Relaxed structures from a DFT study of amorphous CuAl; melt-quenched

They can include metastable forms, forms that only their symmetry keeps from distorting, and reference structures, such as a clean host or a free molecule. Many lattices were held, and may come from another functional. Learned potentials proposed many of the starting structures, and made any amorphous part.

A cell of the glass (70 Al and 70 Cu atoms), relaxed in PBEsol with its volume free:
140
Lattice="12.4029 0 0 0 12.4029 0 0 0 12.4029" pbc="T T T"
Cu 9.55 12.371 0.141
Cu 12.131 8.535 0.223
Al 8.159 8.124 0.448
Al 1.694 9.921 0.374
Al 7.019 0.288 0.506
Al 11.806 1.3 0.549
Al 8.71 2.441 0.55
Cu 11.652 10.984 0.637
Cu 10.834 3.752 0.715
Al 7.16 4.798 0.872
Cu 5.958 7.015 0.889
Cu 4.063 8.875 0.998
Cu 1.906 1.898 1.148
Al 11.623 6.353 1.146
Cu 4.595 1.115 1.308
Al 3.656 6.513 1.611
Al 6.214 9.893 1.63
Cu 3.757 11.254 1.629
Cu 8.653 10.612 1.695
Al 3.836 3.413 1.865
Al 10.326 8.833 1.913
Al 1.12 12.001 1.872
Al 1.398 4.924 2.103
Cu 9.445 6.509 2.254
Cu 1.432 7.411 2.337
Al 6.579 2.401 2.382
Cu 0.086 2.943 2.376
Cu 8.452 0.517 2.529
Cu 0.111 9.577 2.487
Cu 8.787 4.029 2.569
Cu 5.419 5.116 2.558
Al 10.81 11.773 2.843
Al 2.531 9.651 2.885
Cu 8.032 8.481 2.954
Al 10.344 2.106 3.122
Cu 5.443 7.815 3.051
Al 5.768 12.311 3.177
Al 11.156 4.818 3.281
Al 7.373 6.147 3.452
Cu 11.597 7.281 3.636
Al 2.906 0.109 3.746
Cu 3.216 5.194 3.723
Cu 0.257 1.021 3.808
Cu 4.76 10.064 3.837
Cu 7.227 10.556 3.876
Cu 4.549 1.927 4.004
Al 2.087 2.851 4.044
Cu 0.796 11.155 4.29
Cu 8.179 2.145 4.388
Al 3.497 7.701 4.503
Al 6.343 3.819 4.612
Cu 1.112 8.586 4.584
Al 11.07 9.646 4.614
Al 1.123 5.942 4.764
Al 9.423 7.286 4.792
Al 8.867 12.109 4.894
Cu 12.035 3.114 4.996
Al 9.209 4.323 5.036
Cu 5.311 6.043 4.951
Al 6.583 8.401 5.13
Al 2.802 10.347 5.498
Cu 4.624 11.953 5.507
Cu 4.078 3.787 5.553
Cu 11.263 11.97 5.598
Cu 11.265 5.465 5.743
Cu 8.731 9.63 5.651
Al 6.347 1.286 5.863
Cu 7.594 5.985 6.047
Al 10.125 1.803 6.051
Al 0.805 1.122 6.305
Cu 3.143 5.834 6.37
Al 11.79 7.724 6.385
Al 6.804 11.066 6.409
Al 3.522 1.671 6.493
Cu 1.7 3.601 6.457
Cu 0.567 9.978 6.54
Cu 7.797 3.121 6.682
Al 2.202 8.116 6.829
Al 4.963 7.286 7.067
Al 5.776 4.681 7.2
Al 10.684 10.081 7.331
Al 11.591 3.638 7.407
Al 8.904 7.775 7.43
Al 0.997 5.707 7.547
Cu 2.562 12.029 7.544
Cu 6.637 8.958 7.607
Al 4.395 10.119 7.631
Cu 9.971 0.022 7.721
Cu 5.119 0.205 7.857
Al 9 4.912 7.857
Cu 0.007 11.836 7.947
Cu 3.653 3.765 8.117
Cu 7.591 0.369 8.237
Cu 11.088 6.127 8.327
Cu 8.5 10.387 8.263
Al 6.201 2.361 8.447
Cu 7.041 6.516 8.505
Al 9.192 2.307 8.682
Cu 0.408 7.92 8.658
Cu 2.103 9.806 8.751
Al 1.282 3.359 9.047
Al 11.788 1.516 9.098
Cu 4.797 5.777 9.223
Al 2.763 7.153 9.236
Cu 10.285 8.577 9.246
Al 3.303 1.664 9.386
Al 5.301 8.174 9.468
Al 6.345 10.893 9.568
Cu 3.928 11.6 9.723
Cu 9.121 6.316 9.941
Al 1.477 11.973 9.876
Al 7.954 8.624 10.006
Al 12.135 9.989 9.959
Cu 0.774 5.595 10.051
Al 9.134 12.07 10.072
Cu 5.223 3.534 10.258
Al 10.918 4.321 10.312
Al 7.848 4.081 10.477
Cu 7.687 1.668 10.632
Al 3.066 4.723 10.608
Al 5.353 0.968 10.835
Al 11.405 7.133 10.817
Cu 1.453 8.461 10.828
Cu 11.57 12.233 10.887
Cu 1.204 1.694 11.018
Cu 10.199 2.011 11.023
Al 6.608 6.386 11.03
Al 3.595 9.586 10.972
Cu 3.998 7.096 11.465
Al 10.04 9.774 11.601
Cu 5.982 8.848 11.67
Cu 7.715 10.595 11.722
Cu 3.555 2.612 11.89
Al 2.943 0.096 12.024
Cu 5.223 11.21 12.004
Al 0.777 3.896 12.059
Al 9.4 5.652 12.266
Al 1.593 6.561 12.287
Cu 6.176 2.705 12.378
Cu 4.831 4.873 12.372

A cell of the glass (70 Al and 70 Cu atoms), relaxed in PBEsol with its volume free:
140
Lattice="12.4146 0 0 0 12.4146 0 0 0 12.4146" pbc="T T T"
Al 10.415 0.299 0.09
Al 0.708 11.36 0.065
Cu 7.025 3.827 0.155
Al 2.516 8.207 0.238
Al 4.863 2.489 0.311
Cu 12.275 4.395 0.305
Al 3.01 0.444 0.615
Al 0.25 1.514 0.56
Cu 9.455 4.775 0.577
Cu 8.075 12.298 0.668
Al 2.119 5.308 0.764
Cu 8.879 9.95 0.923
Al 7.009 8.318 1.189
Al 8.519 2.258 1.282
Cu 0.551 9.328 1.347
Cu 4.096 6.648 1.383
Cu 2.684 10.581 1.443
Cu 6.275 10.792 1.399
Cu 4.675 9.003 1.544
Cu 10.769 8.294 1.71
Al 6.441 5.615 1.849
Cu 4.141 4.242 2.002
Cu 8.707 6.748 1.988
Al 10.985 10.827 2.011
Al 11.028 5.894 2.212
Al 6.322 0.652 2.312
Al 1.877 2.672 2.259
Al 11.048 2.971 2.307
Cu 0.924 7.104 2.255
Cu 4.136 1.737 2.455
Cu 9.934 0.6 2.64
Cu 6.446 3.169 2.579
Cu 0.632 4.689 2.72
Cu 0.016 0.952 2.985
Al 8.774 4.468 3.147
Al 2.837 8.848 3.115
Cu 8.126 11.356 3.054
Al 1.288 11.269 3.348
Al 4.123 11.641 3.276
Al 2.818 5.991 3.443
Cu 5.213 7.429 3.437
Al 9.088 9.047 3.41
Al 12.161 8.806 3.739
Al 6.287 9.778 3.664
Al 8.131 1.829 4.048
Cu 2.441 1.126 4.141
Al 5.142 5.022 4.207
Al 7.495 6.66 4.222
Cu 11.016 4.428 4.306
Cu 11.359 11.494 4.305
Cu 3.08 3.572 4.36
Cu 0.575 2.941 4.515
Al 5.077 1.896 4.625
Cu 10.636 1.708 4.723
Al 10.285 6.752 4.85
Cu 1.682 7.709 4.817
Cu 7.135 4.001 5.014
Al 0.647 5.565 5.004
Cu 6.619 12.293 4.993
Al 9.103 11.941 5.281
Al 0.484 0.663 5.547
Cu 4.808 10.45 5.502
Cu 6.189 8.199 5.614
Al 3.82 8.165 5.684
Al 10.647 9.616 5.73
Cu 0.783 10.047 5.698
Al 2.797 11.736 5.746
Cu 8.617 8.325 5.768
Al 9.314 3.831 5.968
Cu 3.068 5.731 6.037
Cu 4.98 3.805 6.332
Cu 12.221 7.724 6.298
Cu 3.352 1.735 6.499
Al 6.897 2.025 6.547
Al 7 10.227 6.506
Al 1.795 3.656 6.585
Cu 8.287 6.004 6.579
Al 11.639 2.79 6.708
Cu 11.335 5.32 6.711
Cu 11.09 11.956 6.833
Cu 9.494 1.537 6.939
Al 5.517 6.315 6.98
Al 5.197 12.336 7.195
Cu 7.686 12.327 7.428
Cu 9.193 10.278 7.509
Al 3.556 10.015 7.703
Al 1.116 6.099 7.827
Al 10.3 7.344 7.762
Al 0.937 11.452 7.767
Al 7.012 4.295 7.917
Al 7.706 7.982 8.036
Cu 3.342 7.393 8.054
Cu 11.499 9.669 8.071
Al 3.773 4.693 8.274
Cu 3.089 0.114 8.382
Cu 4.933 2.29 8.405
Cu 9.628 4.769 8.388
Al 1.226 8.741 8.399
Cu 12.406 4.034 8.648
Cu 12.105 1.07 8.692
Cu 7.951 2.168 8.791
Al 2.138 2.377 8.831
Al 9.636 0.024 8.922
Al 5.392 8.538 9.064
Cu 7.334 10.301 9.117
Al 10.278 2.612 9.359
Cu 4.882 11.002 9.634
Al 6.867 0.167 9.816
Al 6.319 5.991 9.799
Al 9.588 9.278 9.799
Cu 9.156 6.662 9.909
Cu 11.506 7.769 10.009
Al 2.338 11.006 10.122
Al 11.767 11.289 10.103
Cu 3.823 6.265 10.218
Cu 1.511 7.105 10.223
Cu 3.315 8.836 10.287
Cu 3.904 3.501 10.407
Al 1.732 4.752 10.446
Al 4.039 0.955 10.496
Al 6.259 2.746 10.478
Al 8.52 4.243 10.626
Al 11.134 5.233 10.582
Cu 7.357 8.143 10.574
Cu 1.44 0.711 10.723
Al 0.073 2.696 10.67
Cu 0.835 9.281 11.038
Cu 9.178 11.358 11.001
Cu 8.505 1.555 11.177
Al 7.023 10.351 11.56
Al 5.158 7.783 11.733
Cu 11.006 9.802 12.014
Cu 5.778 0.231 12.087
Cu 2.238 2.84 12.123
Cu 10.504 2.779 12.077
Al 4.904 5.084 12.055
Cu 7.507 6.189 12.055
Al 9.518 7.672 12.116
Al 4.322 10.556 12.061
Al 12.346 7.146 12.296

A cell of the glass (70 Al and 70 Cu atoms), relaxed in PBEsol with its volume free:
140
Lattice="12.403 0 0 0 12.403 0 0 0 12.403" pbc="T T T"
Cu 11.241 6.836 0.139
Al 8.227 4.146 0.371
Al 12.063 2.822 0.518
Al 5.828 11.668 0.498
Al 6.971 8.652 0.596
Cu 11.559 10.768 0.585
Al 5.809 2.041 0.776
Cu 1.999 10.198 0.76
Cu 3.584 0.833 0.964
Cu 2.686 7.529 1
Al 8.52 10.825 0.983
Al 0.904 5.416 1.081
Al 0.278 8.485 1.124
Al 2.747 3.177 1.218
Cu 9.96 8.702 1.246
Al 10.251 0.432 1.353
Al 0.827 0.499 1.533
Cu 8.287 1.947 1.477
Al 10.588 4.884 1.514
Al 4.463 9.268 1.457
Cu 6.292 4.403 1.847
Al 4.007 5.497 1.956
Al 8.059 6.446 1.991
Cu 10.633 2.605 2.458
Cu 6.248 10.665 2.667
Al 2.991 11.452 2.693
Cu 8.647 4.137 2.857
Cu 2.331 9.066 2.88
Al 0.38 10.629 2.876
Al 5.097 0.617 3.017
Al 11.034 7.205 2.962
Cu 6.397 8.229 3.007
Al 7.956 0.011 3.127
Cu 2.66 1.538 3.132
Al 10.102 10.47 3.205
Al 1.683 6.717 3.314
Cu 4.535 3.376 3.386
Cu 2.206 4.235 3.405
Cu 12.272 5.005 3.35
Cu 4.139 7.417 3.389
Cu 8.801 8.331 3.428
Al 6.869 2.557 3.49
Cu 11.396 0.341 3.605
Al 0.427 2.503 3.557
Al 6.011 5.847 3.894
Cu 9.348 1.697 4.302
Cu 0.257 8.501 4.377
Al 4.594 9.655 4.467
Al 8.903 5.956 4.584
Al 10.646 3.805 4.747
Al 7.834 10.259 4.74
Cu 1.997 10.414 4.922
Cu 5.973 11.743 4.948
Al 1.203 0.303 4.978
Cu 3.549 12.268 4.978
Cu 11.814 10.773 5.13
Al 3.38 5.597 5.244
Cu 2.657 8.083 5.19
Al 2.861 2.714 5.289
Cu 8.117 3.633 5.319
Cu 11.181 6.201 5.345
Cu 5.102 1.615 5.421
Al 7.332 7.876 5.485
Al 10.419 8.71 5.457
Cu 0.757 4.213 5.597
Al 5.551 3.911 5.693
Al 7.469 1.22 5.824
Cu 11.781 1.661 5.803
Al 9.762 11.98 5.871
Cu 4.986 7.439 6.041
Al 0.919 6.762 6.162
Cu 7.105 5.627 6.366
Cu 6 9.683 6.561
Al 9.677 2.235 6.845
Cu 0.743 9.299 6.75
Cu 9.584 4.731 6.893
Cu 9.285 7.171 7.049
Al 3.326 9.498 7.062
Cu 8.601 9.551 7.094
Al 4.823 11.866 7.13
Cu 1.654 1.718 7.175
Cu 2.317 11.725 7.234
Cu 7.407 11.696 7.305
Cu 2.986 7.039 7.449
Al 12.206 11.737 7.361
Cu 4.816 5.332 7.623
Al 4.148 2.808 7.724
Al 2.212 4.681 7.672
Al 12.157 3.237 7.822
Al 11.439 5.959 7.829
Cu 6.105 1.4 7.922
Al 7.325 3.636 7.873
Cu 6.829 7.427 7.98
Al 11.109 9.163 8.282
Al 0.973 7.702 8.814
Cu 6.601 9.828 8.922
Cu 9.912 3.315 9.031
Al 8.855 5.728 9.048
Al 4.679 8.125 8.988
Cu 1.298 10.26 8.956
Al 9.039 11.086 9.04
Al 10.788 0.971 9.123
Al 8.179 1.316 9.222
Cu 3.897 10.651 9.216
Cu 0.843 0.519 9.287
Al 3.404 0.71 9.273
Al 8.707 8.386 9.295
Cu 1.994 2.81 9.381
Al 6.127 5.568 9.727
Cu 3.943 4.322 9.811
Al 0.598 5.115 9.809
Cu 2.916 6.541 9.828
Cu 11.416 11.147 9.78
Al 6.015 12.004 9.902
Cu 10.972 7.123 10.008
Al 5.851 2.451 10.159
Cu 11.97 2.803 10.381
Cu 7.935 3.877 10.386
Cu 6.709 7.889 10.561
Cu 0.063 9.008 10.779
Al 2.629 8.99 10.874
Al 10.559 4.777 11.139
Cu 7.638 10.317 11.14
Cu 5.16 9.739 11.231
Al 0.976 11.224 11.228
Al 10.137 9.496 11.289
Cu 9.545 11.983 11.338
Cu 3.789 2.439 11.435
Al 1.661 1.383 11.493
Al 9.606 2.144 11.525
Cu 1.079 6.924 11.481
Cu 1.462 3.802 11.622
Al 3.545 11.574 11.603
Cu 11.735 0.613 11.686
Cu 7.405 0.816 11.671
Al 8.971 7.059 11.701
Al 4.635 7.225 11.758
Al 5.187 4.377 12.048
Cu 3.031 5.454 12.061
Cu 6.847 6.1 12.246
